Relaxed structures: Fm-3m Pt(100) on P4/nmm ZrSiSe(001)

8 cells of Pt(100) on 5 of ZrSiSe(001), with [010] along [120]; the film is strained by +2.5% and +2.5% in the plane and −4.3% along its normal. The learned potential PET-MAD placed the film on the substrate, for up to three pairs of terminations. DFT then relaxed up to 6 Å on each side of the interface, with the rest of the substrate held and the rest of the film rigid, and the same atoms of each slab alone.

The interface (Pt48Se20Si20Zr20), relaxed in r2SCAN+rVV10:
108
Lattice="3.6095 7.2191 0 -7.2191 3.6095 0 0 0 40.32" pbc="T T F"
Se -5.417 3.612 6.969
Se -1.807 3.612 6.969
Se 1.802 3.612 6.969
Se -1.807 7.221 6.969
Se 1.802 7.221 6.969
Zr -3.612 1.806 8.099
Zr -0.002 1.806 8.099
Zr -3.612 5.416 8.099
Zr -0.002 5.416 8.099
Zr -3.612 9.025 8.099
Si -0.002 0.001 10.243
Si -1.808 1.804 10.244
Si -3.612 3.61 10.243
Si -0.002 3.61 10.243
Si -5.418 5.413 10.244
Si -1.808 5.413 10.244
Si 1.801 5.413 10.244
Si -3.612 7.22 10.243
Si -0.003 7.22 10.243
Si -1.808 9.023 10.244
Zr -5.414 3.61 12.395
Zr -1.805 3.61 12.395
Zr 1.805 3.61 12.395
Zr -1.805 7.219 12.395
Zr 1.805 7.219 12.395
Se -3.61 1.805 13.429
Se 0 1.805 13.429
Se -3.61 5.414 13.429
Se 0 5.414 13.429
Se -3.61 9.024 13.429
Se -5.414 3.61 15.593
Se -1.805 3.61 15.593
Se 1.805 3.61 15.593
Se -1.805 7.219 15.593
Se 1.805 7.219 15.593
Zr -3.61 1.805 16.627
Zr 0 1.805 16.627
Zr -3.61 5.414 16.627
Zr 0 5.414 16.627
Zr -3.61 9.024 16.627
Si -0.001 0 18.789
Si -1.805 1.802 18.789
Si -3.613 3.604 18.77
Si 0.001 3.609 18.777
Si -5.419 5.417 18.77
Si -1.799 5.409 18.769
Si 1.806 5.415 18.789
Si -3.604 7.223 18.769
Si 0.003 7.217 18.789
Si -1.804 9.023 18.777
Zr -5.43 3.608 20.928
Zr -1.803 3.591 20.927
Zr 1.806 3.624 20.927
Zr -1.786 7.218 20.927
Zr 1.806 7.218 20.986
Se -3.608 5.413 21.761
Se -3.613 1.84 21.94
Se 0.04 1.806 21.941
Se -0.034 5.408 21.935
Se -3.606 8.985 21.936
Pt 0.015 3.596 23.914
Pt -1.793 9.009 23.913
Pt -2.62 2.742 23.987
Pt -6.255 4.426 23.984
Pt -0.936 6.375 23.988
Pt 1.818 7.207 24.017
Pt -4.569 8.06 23.985
Pt -3.593 5.398 24.095
Pt -0.864 1.805 25.895
Pt -4.524 3.594 25.918
Pt -1.789 4.472 25.919
Pt 0.893 5.386 25.895
Pt -5.402 6.329 25.917
Pt -2.667 7.207 25.919
Pt 0 8.132 25.895
Pt -3.581 9.888 25.895
Pt 1.819 7.205 27.745
Pt -2.7 2.68 27.77
Pt 0.014 3.595 27.774
Pt -6.315 4.505 27.77
Pt -3.596 5.401 27.768
Pt -0.875 6.295 27.77
Pt -4.491 8.12 27.77
Pt -1.79 9.01 27.774
Pt -0.888 1.79 29.615
Pt -4.498 3.595 29.615
Pt -1.79 4.497 29.615
Pt 0.917 5.4 29.615
Pt -5.4 6.302 29.615
Pt -2.693 7.205 29.615
Pt 0.014 8.107 29.615
Pt -3.595 9.912 29.615
Pt -2.691 2.693 31.493
Pt 0.016 3.595 31.493
Pt -6.3 4.497 31.493
Pt -3.593 5.4 31.493
Pt -0.886 6.302 31.493
Pt 1.821 7.205 31.493
Pt -4.496 8.107 31.493
Pt -1.788 9.009 31.493
Pt -0.886 1.792 33.324
Pt -4.496 3.597 33.324
Pt -1.789 4.5 33.324
Pt 0.918 5.402 33.324
Pt -5.398 6.304 33.324
Pt -2.691 7.207 33.324
Pt 0.016 8.109 33.324
Pt -3.593 9.914 33.324

The strained slab of Fm-3m Pt(100) alone (Pt48), relaxed in r2SCAN+rVV10:
48
Lattice="3.6095 7.2191 0 -7.2191 3.6095 0 0 0 22.4" pbc="T T F"
Pt -2.691 2.692 6.616
Pt 0.016 3.594 6.616
Pt -6.301 4.496 6.616
Pt -3.594 5.399 6.616
Pt -0.886 6.301 6.616
Pt 1.822 7.204 6.616
Pt -4.495 8.105 6.616
Pt -1.788 9.008 6.616
Pt -0.887 1.789 8.426
Pt -4.496 3.594 8.426
Pt -1.789 4.497 8.426
Pt 0.919 5.399 8.426
Pt -5.399 6.301 8.426
Pt -2.691 7.203 8.426
Pt 0.017 8.106 8.426
Pt -3.593 9.91 8.426
Pt -2.691 2.692 10.275
Pt 0.016 3.594 10.275
Pt -6.301 4.496 10.275
Pt -3.594 5.398 10.275
Pt -0.886 6.301 10.275
Pt 1.821 7.203 10.275
Pt -4.496 8.105 10.275
Pt -1.789 9.008 10.275
Pt -0.886 1.789 12.138
Pt -4.496 3.593 12.138
Pt -1.789 4.496 12.138
Pt 0.918 5.398 12.138
Pt -5.398 6.301 12.138
Pt -2.691 7.203 12.138
Pt 0.016 8.105 12.138
Pt -3.594 9.91 12.138
Pt -2.689 2.691 14.016
Pt 0.018 3.593 14.016
Pt -6.299 4.496 14.016
Pt -3.591 5.398 14.016
Pt -0.884 6.3 14.016
Pt 1.823 7.203 14.016
Pt -4.494 8.105 14.016
Pt -1.787 9.008 14.016
Pt -0.884 1.791 15.847
Pt -4.494 3.595 15.847
Pt -1.787 4.498 15.847
Pt 0.92 5.4 15.847
Pt -5.396 6.303 15.847
Pt -2.689 7.205 15.847
Pt 0.018 8.107 15.847
Pt -3.592 9.912 15.847
